Relaxed structures from a DFT study of an O vacancy near the interface of amorphous HfO2 on amorphous In3GaZn2O8

They can include metastable forms and reference structures, such as a clean host or a free molecule. Learned potentials proposed many of the starting structures, and made any amorphous part.

A periodic cell (Ga10Hf40In30O159Zn20, charge +2), relaxed in HSE06:
259
Lattice="11 0 0 0 11 0 0 0 26.6804" pbc="T T T"
O 5.832 8.435 0.004
In 1.502 9.503 0.111
O 4.171 6.115 0.295
O 5.048 0.078 0.606
Ga 0.859 4.057 0.748
O 10.578 5.42 0.891
In 9.644 1.814 0.973
O 0.467 7.846 0.986
Zn 5.055 1.927 1.157
O 7.042 5.34 1.434
Zn 6.897 7.37 1.369
O 8.869 7.367 1.518
O 7.389 9.695 1.517
In 9.613 9.384 1.799
O 0.609 2.607 1.919
O 0.74 10.24 1.933
O 1.99 5.023 1.985
In 1.924 0.979 2.067
In 5.085 9.584 2.058
In 8.941 5.307 2.347
In 3.74 6.367 2.252
Ga 0.775 6.482 2.272
Zn 7.294 0.446 2.416
O 9.286 0.394 2.474
O 3.606 2.139 2.537
O 6.518 2.272 2.52
Zn 6.031 4.098 2.46
O 9.196 3.238 2.747
O 5.367 7.623 2.734
O 3.22 10.341 2.873
O 2.188 7.438 3.03
Zn 3.083 3.759 3.397
O 4.699 4.972 3.504
O 10.562 6.044 3.587
In 1.591 9.255 3.682
O 5.852 10.745 3.656
Zn 4.248 0.801 3.904
O 10.294 9.101 3.863
Zn 7.839 2.483 4.015
In 0.044 3.377 3.994
O 7.954 5.648 4.243
O 0.738 1.278 4.269
In 10.005 0.117 4.533
In 5.829 6.609 4.699
In 9.288 7.398 4.679
O 1.871 4.007 4.808
O 7.317 8.132 4.798
O 8.085 0.709 4.952
In 6.699 9.94 5.405
O 3.496 1.298 5.537
O 9.834 3.686 5.615
O 3.841 6.913 5.613
O 7.097 3.121 5.702
O 1.871 9.245 5.715
Ga 8.127 4.676 5.869
In 1.562 1.139 6.27
In 2.633 5.277 6.271
O 4.779 9.694 6.347
O 6.37 5.547 6.367
O 10.715 0.027 6.519
Ga 3.383 8.46 6.517
O 9.916 7.934 6.555
Zn 5.542 3.596 6.907
Ga 4.284 0.386 6.958
In 7.657 1.45 6.974
Zn 0.361 9.155 6.982
O 7.522 10.38 7.234
O 5.597 1.567 7.397
O 3.883 4.29 7.518
O 8.867 5.311 7.451
O 1.032 5.524 7.489
In 10.608 3.97 7.67
O 2.744 0.256 7.916
O 0.888 2.259 7.918
Ga 9.179 7.045 7.95
O 9.131 2.318 8.062
Zn 6.387 6.057 8.196
O 2.832 8.099 8.237
In 10.328 0.568 8.567
O 7.565 7.558 8.735
O 6.365 4.086 8.812
O 0.491 9.754 8.861
Zn 1.485 6.72 8.995
In 7.066 9.656 9.105
O 10.434 7.023 9.298
Zn 5.466 1.34 9.431
Zn 2.149 1.932 9.372
In 2.616 9.775 9.535
In 4.333 4.466 9.58
O 5.064 10.402 9.554
O 7.337 1.274 9.705
In 8.056 3.371 9.748
O 9.063 10.045 9.744
O 10.064 4.244 9.792
O 5.29 6.42 9.833
O 4.009 2.452 9.88
O 2.675 5.663 10.257
Ga 10.514 8.801 10.268
O 10.458 1.2 10.511
O 2.334 0.446 10.742
O 1.345 8.045 10.72
Ga 9.819 5.906 10.787
In 7.023 7.051 10.995
In 3.791 7.191 11.122
In 8.553 0.594 11.243
O 1.675 2.97 11.188
O 8.027 5.267 11.161
O 6.661 9.065 11.166
O 9.179 7.662 11.329
O 3.598 9.155 11.517
Ga 5.183 10.137 11.515
In 10.636 3.033 11.567
O 8.543 2.709 11.763
Zn 0.777 0.382 11.851
In 3.573 1.921 11.918
O 4.062 4.075 12.084
In 2.046 4.79 12.114
O 10.809 9.691 12.094
O 5.442 0.891 12.201
O 10.89 5.234 12.178
O 5.411 6.749 12.536
In 1.307 8.315 12.795
Zn 8.059 4.206 12.894
O 8.066 10.711 13.008
O 10.848 1.535 13.148
In 9.118 8.807 13.08
O 2.602 6.604 13.188
Ga 4.997 5.093 13.252
O 2.629 1.022 13.563
O 5.208 9.875 13.665
O 6.4 4.074 13.782
O 10.691 7.486 13.873
Zn 5.874 8.066 13.949
O 1.256 3.952 13.965
O 7.729 7.753 14.091
Hf 6.364 0.432 14.18
Zn 3.377 10.371 14.314
O 9.177 4.628 14.421
Hf 10.97 5.579 14.38
Zn 9.783 0.772 14.664
Hf 1.204 2.048 14.679
O 2.219 8.776 14.666
O 4.322 5.292 14.986
O 5.189 1.925 15.088
Hf 3.136 6.978 15.313
O 8.078 0.46 15.359
O 0.485 10.985 15.373
Zn 8.28 6.69 15.536
O 10.446 2.475 15.647
O 4.877 7.989 15.632
Hf 5.815 3.885 15.746
O 1.48 5.931 15.843
O 5.88 10.791 16.187
O 2.458 2.377 16.261
O 9.996 5.944 16.275
O 3.115 10.731 16.27
O 7.474 2.796 16.372
Hf 9.236 3.868 16.431
O 6.95 5.432 16.373
Hf 1.356 9.759 16.622
Hf 4.334 1.217 16.84
O 7.618 7.914 17.045
Hf 5.804 8.936 17.154
Hf 7.766 0.905 17.28
O 4.691 3.39 17.345
O 2.513 7.832 17.285
O 10.794 8.296 17.339
O 0.114 4.106 17.626
Hf 0.62 6.427 17.649
O 9.454 10.68 17.625
Hf 1.981 3.308 17.931
O 9.232 2.065 18.23
O 8.585 4.633 18.226
O 5.927 1.275 18.347
Hf 7.05 6.022 18.329
Hf 9.026 8.805 18.284
O 5.268 7.361 18.353
O 1.27 10.684 18.438
O 4.474 9.883 18.477
O 7.213 10.019 18.487
O 3.373 1.915 18.726
O 2.176 5.178 18.733
O 0.89 2.113 19.146
Hf 10.463 0.55 19.198
Hf 3.553 8.101 19.218
Hf 5.226 3.027 19.427
Hf 10 3.658 19.431
O 5.935 4.847 19.375
O 10.63 5.853 19.508
O 8.314 7.196 19.485
O 1.414 7.675 19.686
O 10 9.487 19.936
Hf 5.889 10.708 19.974
Hf 2.466 0.66 20.065
O 6.758 2.442 20.546
Hf 1.47 5.768 20.616
O 2.671 9.648 20.616
O 9.802 1.917 20.691
O 8.665 4.486 20.743
O 3.583 6.661 20.701
O 4.457 0.917 20.84
O 5.117 8.999 20.786
O 0.624 0.158 20.984
O 0.45 3.977 21.024
Hf 9.249 6.332 21.106
Hf 0.647 9.05 21.128
O 4.244 3.663 21.172
O 7.28 10.631 21.367
O 2.279 1.882 21.738
O 0.053 6.973 21.871
Hf 7.439 3.492 22.017
Hf 0.29 2.131 22.052
O 7.978 7.565 22.127
Hf 4.319 5.442 22.188
Hf 3.856 9.048 22.312
O 6.334 5.207 22.438
O 2.213 5.599 22.512
Hf 4.114 2.115 22.667
O 10.093 9.405 22.712
Hf 8.076 9.488 22.666
O 1.908 8.567 22.784
O 8.817 5.31 23.088
O 6.136 2.33 23.273
O 8.842 2.585 23.275
O 4.647 7.455 23.327
O 4.12 10.669 23.341
O 0.528 0.675 23.706
O 3.999 4.029 23.676
O 0.387 3.225 23.799
Hf 7.276 6.535 23.82
Hf 1.291 6.868 23.764
O 8.509 10.87 24.232
O 7.157 8.597 24.327
O 3.194 1.728 24.522
Hf 9.717 4.17 24.54
Hf 10.416 10.229 24.583
Hf 7.507 1.686 24.66
O 10.904 5.884 24.871
O 6.063 0.222 25.006
O 5.733 5.823 25.033
O 2.793 6.347 24.976
O 0.441 8.483 25.121
Hf 1.168 1.861 25.259
Hf 4.063 0.083 25.393
O 8.001 3.485 25.479
O 8.394 6.238 25.507
Hf 4.488 7.451 25.458
Hf 3.791 4.479 25.608
O 3.326 9.17 25.748
Hf 7.263 9.932 26.114
O 10.921 0.403 26.178
O 10.583 3.043 26.209
O 2.124 3.575 26.182
O 9.239 9.163 26.219
Zn 6.771 4.683 26.32
Hf 10.03 7.134 26.304
O 2.381 0.567 26.626
O 7.993 0.94 26.6
O 5.146 3.421 26.631

A periodic cell (Ga10Hf40In30O159Zn20, charge +1, net moment 1 μB), relaxed in HSE06:
259
Lattice="11 0 0 0 11 0 0 0 26.6804" pbc="T T T"
O 5.812 8.441 0.008
O 5.162 3.488 0.079
O 4.209 6.107 0.282
In 1.794 9.184 0.279
O 5.011 0.048 0.516
Ga 0.823 4.065 0.759
In 9.635 1.815 0.949
O 10.52 5.404 0.932
Zn 5.04 1.86 1.124
O 0.387 7.79 1.103
O 7.037 5.361 1.417
Zn 6.87 7.389 1.392
O 8.83 7.376 1.54
O 7.37 9.705 1.5
In 9.626 9.389 1.788
In 1.907 0.923 1.907
O 0.602 2.572 1.898
O 0.72 10.203 1.891
O 1.954 5.033 1.985
In 5.017 9.575 2.006
Zn 5.869 4.081 2.212
In 3.688 6.421 2.21
Zn 7.271 0.443 2.408
In 8.893 5.293 2.371
Ga 0.73 6.445 2.366
O 9.264 0.394 2.467
O 3.55 2.112 2.466
O 6.47 2.267 2.492
O 5.335 7.633 2.741
O 9.175 3.225 2.765
O 3.171 10.351 2.862
O 2.141 7.406 3.133
Zn 3.041 3.753 3.331
O 4.653 4.97 3.418
O 10.505 6.009 3.648
O 5.791 10.736 3.614
In 1.543 9.267 3.682
Zn 4.184 0.807 3.872
O 10.26 9.106 3.878
Zn 7.743 2.506 3.98
In 0.005 3.341 4.005
O 0.666 1.279 4.31
O 7.915 5.646 4.263
In 9.944 0.121 4.533
In 5.796 6.559 4.666
In 9.238 7.406 4.683
O 1.848 3.992 4.775
O 7.267 8.117 4.809
O 8.015 0.701 4.929
In 6.639 9.934 5.37
O 3.453 1.294 5.521
O 9.811 3.687 5.64
O 3.818 6.888 5.62
O 7.072 3.113 5.704
O 1.84 9.255 5.719
Ga 8.105 4.665 5.876
In 2.602 5.251 6.248
In 1.516 1.119 6.271
O 4.735 9.692 6.332
O 6.33 5.53 6.368
O 10.654 0.011 6.532
Ga 3.35 8.444 6.501
O 9.886 7.921 6.562
Ga 4.247 0.386 6.934
Zn 5.516 3.591 6.901
In 7.627 1.432 6.953
Zn 0.325 9.15 6.981
O 7.466 10.365 7.216
O 5.565 1.557 7.393
O 3.846 4.265 7.511
O 8.825 5.3 7.471
O 1.015 5.503 7.49
In 10.578 3.958 7.677
O 2.719 0.259 7.916
O 0.852 2.241 7.927
Ga 9.153 7.034 7.956
O 9.086 2.3 8.069
Zn 6.365 6.049 8.192
O 2.81 8.091 8.229
In 10.296 0.556 8.574
O 7.54 7.55 8.743
O 6.338 4.073 8.815
O 0.474 9.745 8.865
Zn 1.475 6.707 8.988
In 7.039 9.654 9.099
O 10.415 7.007 9.299
Zn 5.433 1.317 9.419
Zn 2.13 1.915 9.369
In 2.609 9.762 9.53
In 4.31 4.455 9.568
O 5.026 10.383 9.566
O 7.301 1.246 9.722
O 9.041 10.03 9.742
In 8.027 3.349 9.752
O 10.039 4.223 9.796
O 5.271 6.409 9.84
O 3.989 2.442 9.885
O 2.66 5.646 10.255
Ga 10.503 8.787 10.266
O 10.429 1.186 10.52
O 2.319 0.43 10.742
O 1.334 8.029 10.713
Ga 9.8 5.891 10.785
In 7.006 7.044 10.997
In 3.777 7.17 11.141
O 1.655 2.951 11.192
O 8.009 5.256 11.165
O 6.645 9.061 11.164
In 8.527 0.574 11.254
O 9.164 7.649 11.331
O 3.577 9.138 11.534
Ga 5.164 10.121 11.532
In 10.614 3.017 11.578
Zn 0.76 0.37 11.848
O 8.519 2.695 11.769
In 3.563 1.907 11.922
O 4.05 4.061 12.1
In 2.034 4.773 12.111
O 10.803 9.675 12.088
O 5.427 0.874 12.217
O 10.876 5.22 12.173
O 5.407 6.742 12.55
In 1.318 8.311 12.79
Zn 8.046 4.199 12.902
O 8.061 10.691 13.025
In 9.119 8.789 13.085
O 10.835 1.511 13.156
O 2.602 6.591 13.174
Ga 4.978 5.088 13.268
O 2.625 1.004 13.567
O 5.205 9.855 13.675
O 6.393 4.085 13.8
O 10.698 7.481 13.862
O 1.242 3.935 13.958
Zn 5.873 8.049 13.979
O 7.731 7.741 14.104
Hf 6.364 0.414 14.201
Zn 3.377 10.363 14.33
O 9.186 4.604 14.419
Hf 10.969 5.573 14.372
Zn 9.793 0.744 14.694
Hf 1.2 2.033 14.68
O 2.23 8.765 14.662
O 4.318 5.297 15.003
O 5.209 1.923 15.097
Hf 3.138 6.991 15.34
O 8.079 0.463 15.38
O 0.496 10.964 15.397
Zn 8.284 6.711 15.573
O 10.45 2.455 15.656
O 4.891 7.979 15.672
Hf 5.82 3.896 15.768
O 1.485 5.921 15.825
O 2.469 2.377 16.235
O 5.878 10.772 16.192
O 10.005 5.952 16.257
O 3.127 10.716 16.29
O 7.482 2.81 16.388
Hf 9.252 3.866 16.432
O 6.943 5.451 16.393
Hf 1.373 9.746 16.667
Hf 4.342 1.215 16.842
O 7.635 7.937 17.069
Hf 5.811 8.937 17.197
Hf 7.778 0.918 17.304
O 4.674 3.396 17.349
O 2.499 7.831 17.285
O 10.799 8.296 17.375
O 0.133 4.119 17.603
Hf 0.639 6.423 17.636
O 9.463 10.689 17.658
Hf 2.009 3.32 17.907
O 9.247 2.083 18.234
O 8.627 4.66 18.218
O 5.938 1.274 18.327
Hf 9.038 8.815 18.331
Hf 7.067 6.02 18.355
O 5.3 7.387 18.424
O 4.496 9.896 18.529
O 7.221 10.029 18.53
O 1.287 10.683 18.473
O 3.361 1.905 18.686
O 2.178 5.187 18.714
O 0.896 2.142 19.13
Hf 10.48 0.573 19.216
Hf 5.233 2.992 19.439
Hf 10.043 3.68 19.425
O 5.977 4.808 19.36
Hf 3.601 8.143 19.35
O 10.678 5.889 19.506
O 8.334 7.2 19.505
O 1.489 7.73 19.756
O 10.017 9.499 19.983
Hf 5.898 10.709 20.026
Hf 2.489 0.692 20.084
O 6.813 2.417 20.515
Hf 1.524 5.789 20.624
O 4.505 1.038 20.733
O 9.819 1.95 20.693
O 8.703 4.507 20.726
O 3.619 6.574 20.651
O 2.705 9.721 20.734
O 5.066 9.041 20.897
O 0.63 0.2 21.001
O 0.473 4.002 21.032
Hf 9.305 6.345 21.112
O 4.292 3.686 21.17
Hf 0.684 9.091 21.181
O 7.301 10.621 21.419
O 2.296 1.933 21.726
O 0.1 6.988 21.887
Hf 7.488 3.472 21.978
Hf 0.306 2.153 22.067
O 8.049 7.598 22.127
Hf 4.378 5.475 22.203
O 6.407 5.195 22.404
O 2.255 5.631 22.525
Hf 3.874 9.167 22.531
Hf 4.144 2.155 22.663
Hf 8.158 9.508 22.71
O 1.938 8.585 22.82
O 10.18 9.412 22.794
O 4.187 0.031 23.121
O 8.885 5.346 23.068
O 4.782 7.391 23.229
O 6.192 2.359 23.263
O 8.905 2.596 23.256
O 0.596 0.678 23.728
O 4.058 4.075 23.695
O 0.421 3.25 23.81
Hf 7.313 6.539 23.77
Hf 1.321 6.881 23.784
O 7.189 8.598 24.333
O 8.59 10.874 24.269
Hf 9.735 4.203 24.546
Hf 7.56 1.681 24.632
O 3.221 1.839 24.564
Hf 10.511 10.243 24.69
O 6.114 0.218 24.941
O 10.944 5.904 24.91
O 3.695 9.213 24.874
O 5.789 5.819 25.009
O 2.844 6.368 24.974
O 0.54 8.492 25.233
Hf 4.1 0.131 25.26
Hf 1.167 1.904 25.259
O 8.015 3.486 25.45
Hf 4.577 7.438 25.385
O 8.426 6.209 25.484
Hf 3.804 4.48 25.636
Hf 7.265 9.943 26.111
O 10.827 0.581 26.184
O 10.581 3.129 26.209
O 2.14 3.583 26.233
O 9.259 9.161 26.228
Zn 6.848 4.733 26.29
Hf 10.032 7.127 26.346
O 2.362 0.361 26.489
O 7.946 0.96 26.604

A periodic cell (Ga10Hf40In30O159Zn20), relaxed in HSE06:
259
Lattice="11 0 0 0 11 0 0 0 26.6804" pbc="T T T"
O 5.17 3.465 0.063
O 4.235 6.051 0.283
O 5.05 0.035 0.508
In 2.003 8.917 0.456
Ga 0.809 4.064 0.757
O 10.486 5.372 0.931
In 9.646 1.807 0.957
Zn 4.996 1.848 1.118
O 0.344 7.749 1.157
O 7.011 5.373 1.415
Zn 6.876 7.44 1.424
O 7.419 9.683 1.478
O 8.825 7.365 1.569
In 9.651 9.389 1.776
In 1.894 0.898 1.859
O 0.593 2.571 1.904
O 0.731 10.161 1.882
O 1.933 5.04 1.986
In 4.857 9.555 1.969
Zn 5.823 4.081 2.159
In 3.658 6.451 2.182
Zn 7.23 0.419 2.342
In 8.862 5.283 2.361
Ga 0.703 6.421 2.414
O 9.247 0.396 2.474
O 3.525 2.119 2.46
O 6.436 2.262 2.482
O 5.31 7.647 2.746
O 9.152 3.219 2.777
O 3.118 10.402 2.948
O 2.107 7.381 3.201
Zn 3.014 3.764 3.311
O 4.627 4.984 3.394
O 5.753 10.711 3.56
O 10.474 5.963 3.678
In 1.507 9.267 3.703
Zn 4.179 0.838 3.873
O 10.237 9.104 3.896
Zn 7.699 2.485 3.956
In 10.976 3.353 4.005
O 0.615 1.302 4.341
O 7.888 5.64 4.263
In 9.909 0.125 4.527
In 5.769 6.542 4.647
In 9.205 7.402 4.668
O 1.828 3.998 4.77
O 7.236 8.101 4.832
O 7.973 0.688 4.927
In 6.599 9.934 5.329
O 3.437 1.32 5.529
O 3.806 6.886 5.641
O 7.054 3.102 5.696
O 9.792 3.691 5.657
O 1.815 9.257 5.745
Ga 8.086 4.655 5.869
In 2.583 5.25 6.238
In 1.492 1.119 6.265
O 4.707 9.701 6.324
O 6.301 5.514 6.362
O 10.618 0.006 6.538
Ga 3.332 8.445 6.506
O 9.864 7.905 6.555
Ga 4.226 0.395 6.926
In 7.608 1.421 6.941
Zn 5.495 3.588 6.888
Zn 0.286 9.149 6.977
O 7.419 10.355 7.201
O 5.548 1.559 7.399
O 3.823 4.256 7.506
O 8.788 5.291 7.481
O 1.002 5.498 7.495
In 10.558 3.957 7.674
O 2.703 0.269 7.919
O 0.827 2.236 7.932
Ga 9.132 7.026 7.951
O 9.058 2.293 8.072
Zn 6.355 6.044 8.181
O 2.813 8.088 8.243
In 10.28 0.557 8.573
O 7.523 7.547 8.746
O 6.32 4.069 8.818
O 0.46 9.742 8.865
Zn 1.465 6.708 8.983
In 7.019 9.655 9.088
O 10.397 7.004 9.294
Zn 5.414 1.314 9.415
Zn 2.118 1.911 9.363
In 2.598 9.765 9.525
In 4.295 4.454 9.555
O 5.002 10.381 9.572
O 7.279 1.238 9.731
In 8.01 3.344 9.749
O 9.024 10.028 9.738
O 10.024 4.218 9.796
O 5.26 6.407 9.836
O 3.973 2.442 9.887
O 2.651 5.643 10.252
Ga 10.49 8.785 10.261
O 10.413 1.183 10.522
O 2.307 0.428 10.743
O 1.319 8.022 10.708
Ga 9.789 5.888 10.781
In 6.997 7.045 10.987
In 3.768 7.169 11.135
O 1.642 2.949 11.19
O 7.999 5.257 11.165
O 6.632 9.062 11.158
In 8.511 0.569 11.252
O 9.153 7.649 11.329
O 3.562 9.133 11.543
Ga 5.151 10.119 11.536
In 10.601 3.015 11.578
Zn 0.748 0.372 11.847
O 8.505 2.693 11.769
In 3.554 1.907 11.921
O 4.04 4.058 12.106
In 2.025 4.771 12.107
O 10.795 9.675 12.083
O 5.416 0.874 12.22
O 10.867 5.22 12.168
O 5.401 6.744 12.547
In 1.32 8.316 12.781
Zn 8.043 4.202 12.905
O 8.056 10.689 13.028
In 9.117 8.788 13.083
O 10.829 1.512 13.158
O 2.594 6.587 13.167
Ga 4.97 5.09 13.269
O 2.621 1.006 13.566
O 5.204 9.854 13.672
O 6.389 4.095 13.801
O 10.698 7.486 13.855
O 1.236 3.933 13.955
Zn 5.87 8.047 13.98
O 7.729 7.744 14.106
Hf 6.361 0.416 14.207
Zn 3.376 10.367 14.33
O 9.195 4.596 14.416
Hf 10.972 5.578 14.369
O 2.235 8.769 14.649
Zn 9.795 0.74 14.7
Hf 1.198 2.033 14.684
O 4.318 5.305 15.005
O 5.216 1.93 15.099
Hf 3.136 7.002 15.342
O 8.079 0.471 15.384
O 0.499 10.96 15.393
Zn 8.29 6.724 15.579
O 10.453 2.449 15.665
O 4.894 7.983 15.676
Hf 5.825 3.906 15.774
O 1.488 5.923 15.818
O 2.471 2.383 16.229
O 10.011 5.959 16.248
O 5.874 10.772 16.184
O 3.128 10.722 16.287
O 7.489 2.822 16.389
Hf 9.262 3.872 16.435
O 6.947 5.464 16.391
Hf 1.377 9.749 16.678
Hf 4.348 1.217 16.846
O 7.648 7.95 17.072
Hf 5.818 8.945 17.202
Hf 7.791 0.933 17.312
O 4.669 3.404 17.344
O 2.49 7.841 17.267
O 10.801 8.303 17.38
O 0.147 4.131 17.595
Hf 0.648 6.428 17.637
O 9.475 10.702 17.665
Hf 2.027 3.332 17.904
O 9.254 2.098 18.237
O 8.644 4.678 18.212
O 5.953 1.286 18.32
Hf 9.049 8.828 18.345
Hf 7.085 6.033 18.355
O 5.313 7.405 18.431
O 4.508 9.915 18.525
O 7.231 10.041 18.53
O 1.297 10.691 18.472
O 3.371 1.906 18.677
O 2.187 5.202 18.703
O 0.908 2.152 19.116
Hf 10.495 0.586 19.224
O 5.987 4.816 19.335
Hf 5.247 3.002 19.443
Hf 10.065 3.695 19.43
Hf 3.621 8.168 19.382
O 10.693 5.905 19.502
O 8.347 7.211 19.509
O 1.512 7.75 19.764
O 10.03 9.513 19.992
Hf 5.913 10.716 20.037
Hf 2.505 0.706 20.091
O 6.832 2.443 20.514
Hf 1.542 5.804 20.629
O 3.637 6.58 20.639
O 4.527 1.059 20.714
O 9.843 1.964 20.695
O 8.718 4.519 20.718
O 2.721 9.742 20.744
O 5.075 9.052 20.897
O 0.645 0.212 21.003
O 0.491 4.014 21.023
Hf 9.319 6.354 21.124
O 4.304 3.711 21.153
Hf 0.703 9.107 21.202
O 7.32 10.63 21.423
O 2.31 1.954 21.712
O 0.114 6.998 21.888
Hf 7.508 3.493 21.99
Hf 0.326 2.159 22.086
O 8.082 7.622 22.129
Hf 4.396 5.505 22.21
O 6.426 5.217 22.389
O 2.27 5.655 22.521
Hf 3.894 9.19 22.566
Hf 4.17 2.185 22.656
Hf 8.206 9.534 22.721
O 1.96 8.594 22.83
O 10.224 9.427 22.809
O 4.193 0.079 23.097
O 8.889 5.351 23.064
O 4.808 7.394 23.227
O 6.216 2.377 23.257
O 8.925 2.601 23.251
O 0.624 0.681 23.749
O 4.089 4.105 23.678
O 0.437 3.268 23.799
Hf 7.316 6.567 23.772
Hf 1.316 6.891 23.807
O 7.223 8.625 24.317
O 8.635 10.887 24.286
O 3.25 1.894 24.522
Hf 9.751 4.199 24.545
Hf 7.58 1.685 24.64
Hf 10.561 10.22 24.745
O 3.797 9.248 24.785
O 6.126 0.244 24.939
O 10.954 5.877 24.92
O 5.793 5.844 25.003
O 2.845 6.376 24.977
O 0.531 8.428 25.24
Hf 4.104 0.165 25.256
Hf 1.202 1.906 25.279
O 8.016 3.501 25.442
Hf 4.565 7.449 25.41
O 8.428 6.23 25.477
Hf 3.817 4.469 25.628
Hf 7.271 9.941 26.11
O 10.864 0.572 26.213
O 10.583 3.11 26.197
O 2.131 3.625 26.223
O 9.273 9.153 26.224
Zn 6.863 4.769 26.28
Hf 10.045 7.122 26.351
O 2.44 0.563 26.487
O 7.957 0.969 26.611
O 5.849 8.428 26.665
